Relaxed structures: CuPd(110) on SiO2(100) (rutile structure)

The metal film is strained to fit the substrate, and the learned potential PET-MAD placed it. DFT then relaxed the substrate's upper half and the film's two nearest planes, with the rest of the film rigid.

The interface (24 Cu, 48 O, 24 Pd and 24 Si atoms), relaxed in r2SCAN+rVV10:
120
Lattice="0 8.0037 0 -8.3508 0 0 0 0 28.576" pbc="T T F"
O -7.774 1.332 5.5
O -3.599 1.332 5.5
O -7.774 4 5.5
O -3.599 4 5.5
O -7.774 6.668 5.5
O -3.599 6.668 5.5
Si -8.251 2.666 6.406
Si -4.075 2.666 6.406
Si -8.251 5.334 6.406
Si -4.075 5.334 6.406
Si -8.251 8.002 6.406
Si -4.075 8.002 6.406
O -5.099 1.333 7.15
O -0.924 1.333 7.15
O -5.099 4.001 7.15
O -0.924 4.001 7.15
O -5.099 6.669 7.15
O -0.924 6.669 7.15
O -7.115 -0.001 7.694
O -2.939 -0.001 7.694
O -7.115 2.667 7.694
O -2.939 2.667 7.694
O -7.115 5.335 7.694
O -2.939 5.335 7.694
Si -6.255 1.334 8.477
Si -2.08 1.334 8.477
Si -6.255 4.002 8.477
Si -2.08 4.002 8.477
Si -6.255 6.67 8.477
Si -2.08 6.67 8.477
O -5.452 0 9.29
O -1.277 0 9.29
O -5.452 2.668 9.29
O -1.277 2.668 9.29
O -5.452 5.336 9.29
O -1.277 5.336 9.29
O -7.536 1.335 9.778
O -3.359 1.336 9.781
O -7.536 4.001 9.779
O -3.359 4 9.781
O -7.536 6.67 9.777
O -3.36 6.67 9.777
Si -8.349 0 10.581
Si -4.172 -0.001 10.582
Si -8.35 2.668 10.583
Si -4.173 2.668 10.585
Si -8.349 5.337 10.582
Si -4.173 5.337 10.582
O -5.037 1.335 11.359
O -0.863 1.334 11.356
O -5.037 4.001 11.358
O -0.864 4.003 11.357
O -5.038 6.671 11.357
O -0.862 6.671 11.358
O -7.197 0 11.918
O -3.021 0 11.92
O -7.195 2.668 11.926
O -3.018 2.668 11.935
O -7.197 5.337 11.919
O -3.021 5.338 11.919
Si -6.176 4.011 12.65
Si -6.175 1.325 12.65
Si -1.995 1.327 12.654
Si -1.998 4.011 12.654
Si -6.165 6.67 12.659
Si -1.992 6.671 12.66
O -5.658 2.669 13.54
O -1.462 2.67 13.536
O -5.665 5.336 13.546
O -5.67 0.001 13.55
O -1.492 0.001 13.552
O -1.491 5.337 13.55
Pd -6.134 2.806 15.929
Pd -3.364 2.816 15.938
Pd -0.576 2.805 15.851
Cu -4.74 0.848 16.59
Cu -7.549 0.855 16.577
Cu -1.967 0.858 16.588
Cu -7.547 4.776 16.55
Cu -4.753 4.784 16.562
Cu -1.955 4.774 16.553
Pd -6.149 6.821 16.566
Pd -3.355 6.812 16.573
Pd -0.577 6.82 16.57
Cu -7.56 2.837 18.104
Cu -4.758 2.837 18.174
Cu -1.946 2.838 18.153
Cu -7.532 6.842 18.71
Cu -4.757 6.842 18.713
Cu -1.971 6.842 18.716
Pd -6.151 0.903 18.77
Pd -3.359 0.9 18.775
Pd -0.576 0.891 18.78
Pd -6.151 4.776 18.765
Pd -3.358 4.779 18.762
Pd -0.575 4.788 18.773
Cu -7.537 0.841 20.91
Cu -4.753 0.841 20.91
Cu -1.97 0.841 20.91
Pd -6.145 2.842 20.91
Pd -3.362 2.842 20.91
Pd -0.578 2.842 20.91
Cu -7.537 4.843 20.91
Cu -4.753 4.843 20.91
Cu -1.97 4.843 20.91
Pd -6.145 6.844 20.91
Pd -3.362 6.844 20.91
Pd -0.578 6.844 20.91
Pd -6.145 0.841 23.007
Pd -3.362 0.841 23.007
Pd -0.578 0.841 23.007
Cu -7.537 2.842 23.007
Cu -4.753 2.842 23.007
Cu -1.97 2.842 23.007
Pd -6.145 4.843 23.007
Pd -3.362 4.843 23.007
Pd -0.578 4.843 23.007
Cu -7.537 6.844 23.007
Cu -4.753 6.844 23.007
Cu -1.97 6.844 23.007

The strained film alone (24 Cu and 24 Pd atoms), relaxed in r2SCAN+rVV10:
48
Lattice="0 8.0037 0 -8.3508 0 0 0 0 28.576" pbc="T T F"
Pd -6.146 2.823 16.037
Pd -3.366 2.826 16.045
Pd -0.583 2.823 15.998
Pd -6.151 6.827 16.548
Pd -3.362 6.825 16.549
Cu -7.546 0.862 16.599
Cu -4.755 0.855 16.598
Cu -1.969 0.86 16.599
Cu -7.546 4.786 16.599
Cu -4.759 4.794 16.596
Cu -1.965 4.789 16.598
Pd -0.58 6.828 16.551
Cu -7.554 2.833 18.253
Cu -4.758 2.833 18.281
Cu -1.956 2.832 18.265
Cu -7.534 6.834 18.699
Cu -4.756 6.834 18.699
Cu -1.977 6.834 18.699
Pd -6.149 0.873 18.775
Pd -3.363 0.874 18.775
Pd -0.58 0.862 18.782
Pd -6.149 4.793 18.776
Pd -3.363 4.792 18.773
Pd -0.58 4.804 18.782
Cu -7.537 0.841 20.91
Cu -4.753 0.841 20.91
Cu -1.97 0.841 20.91
Pd -6.145 2.842 20.91
Pd -3.362 2.842 20.91
Pd -0.578 2.842 20.91
Cu -7.537 4.843 20.91
Cu -4.753 4.843 20.91
Cu -1.97 4.843 20.91
Pd -6.145 6.844 20.91
Pd -3.362 6.844 20.91
Pd -0.578 6.844 20.91
Pd -6.145 0.841 23.007
Pd -3.362 0.841 23.007
Pd -0.578 0.841 23.007
Cu -7.537 2.842 23.007
Cu -4.753 2.842 23.007
Cu -1.97 2.842 23.007
Pd -6.145 4.843 23.007
Pd -3.362 4.843 23.007
Pd -0.578 4.843 23.007
Cu -7.537 6.844 23.007
Cu -4.753 6.844 23.007
Cu -1.97 6.844 23.007

The substrate's slab alone (48 O and 24 Si atoms), relaxed in r2SCAN+rVV10:
72
Lattice="0 8.0037 0 -8.3508 0 0 0 0 28.576" pbc="T T F"
O -7.774 1.332 5.5
O -3.599 1.332 5.5
O -7.774 4 5.5
O -3.599 4 5.5
O -7.774 6.668 5.5
O -3.599 6.668 5.5
Si -8.251 2.666 6.406
Si -4.075 2.666 6.406
Si -8.251 5.334 6.406
Si -4.075 5.334 6.406
Si -8.251 8.002 6.406
Si -4.075 8.002 6.406
O -5.099 1.333 7.15
O -0.924 1.333 7.15
O -5.099 4.001 7.15
O -0.924 4.001 7.15
O -5.099 6.669 7.15
O -0.924 6.669 7.15
O -7.115 -0.001 7.694
O -2.939 -0.001 7.694
O -7.115 2.667 7.694
O -2.939 2.667 7.694
O -7.115 5.335 7.694
O -2.939 5.335 7.694
Si -6.255 1.334 8.477
Si -2.08 1.334 8.477
Si -6.255 4.002 8.477
Si -2.08 4.002 8.477
Si -6.255 6.67 8.477
Si -2.08 6.67 8.477
O -5.452 0 9.29
O -1.277 0 9.29
O -5.452 2.668 9.29
O -1.277 2.668 9.29
O -5.452 5.336 9.29
O -1.277 5.336 9.29
O -7.536 1.334 9.773
O -3.361 1.334 9.773
O -7.536 4.002 9.773
O -3.361 4.002 9.773
O -7.536 6.67 9.773
O -3.361 6.67 9.773
Si -8.345 0 10.579
Si -4.17 0 10.579
Si -8.345 2.668 10.579
Si -4.17 2.668 10.579
Si -8.345 5.336 10.579
Si -4.17 5.336 10.579
O -5.034 1.334 11.358
O -0.858 1.334 11.358
O -5.034 4.002 11.358
O -0.858 4.002 11.358
O -5.034 6.67 11.358
O -0.858 6.67 11.358
O -7.193 0 11.91
O -3.018 0 11.91
O -7.193 2.668 11.91
O -3.018 2.668 11.91
O -7.193 5.336 11.91
O -3.018 5.336 11.91
Si -6.166 1.334 12.65
Si -1.991 1.334 12.65
Si -6.166 4.002 12.65
Si -1.991 4.002 12.65
Si -6.166 6.67 12.65
Si -1.991 6.67 12.65
O -5.686 0 13.554
O -1.511 0 13.554
O -5.686 2.668 13.554
O -1.511 2.668 13.554
O -5.686 5.336 13.554
O -1.511 5.336 13.554

The strained film alone (24 Cu and 24 Pd atoms), relaxed in r2SCAN+rVV10:
48
Lattice="0 8.0037 0 -8.3508 0 0 0 0 28.576" pbc="T T F"
Cu -7.485 0.856 15.581
Cu -4.702 0.856 15.581
Cu -1.918 0.856 15.581
Pd -6.093 2.857 15.6
Pd -3.31 2.857 15.6
Pd -0.526 2.857 15.6
Cu -7.485 4.858 15.581
Cu -4.702 4.858 15.581
Cu -1.918 4.858 15.581
Pd -6.093 6.859 15.6
Pd -3.31 6.859 15.6
Pd -0.526 6.859 15.6
Pd -6.093 0.852 17.796
Pd -3.309 0.852 17.796
Pd -0.526 0.852 17.796
Cu -7.485 2.853 17.783
Cu -4.701 2.853 17.783
Cu -1.918 2.853 17.783
Pd -6.093 4.854 17.796
Pd -3.309 4.854 17.796
Pd -0.526 4.854 17.796
Cu -7.485 6.855 17.783
Cu -4.701 6.855 17.783
Cu -1.918 6.855 17.783
Cu -7.484 0.853 19.997
Cu -4.7 0.853 19.997
Cu -1.916 0.853 19.997
Pd -6.092 2.854 19.997
Pd -3.308 2.854 19.997
Pd -0.525 2.854 19.997
Cu -7.484 4.855 19.997
Cu -4.7 4.855 19.997
Cu -1.916 4.855 19.997
Pd -6.092 6.856 19.997
Pd -3.308 6.856 19.997
Pd -0.525 6.856 19.997
Pd -6.092 0.853 22.094
Pd -3.308 0.853 22.094
Pd -0.525 0.853 22.094
Cu -7.484 2.854 22.094
Cu -4.7 2.854 22.094
Cu -1.916 2.854 22.094
Pd -6.092 4.855 22.094
Pd -3.308 4.855 22.094
Pd -0.525 4.855 22.094
Cu -7.484 6.856 22.094
Cu -4.7 6.856 22.094
Cu -1.916 6.856 22.094
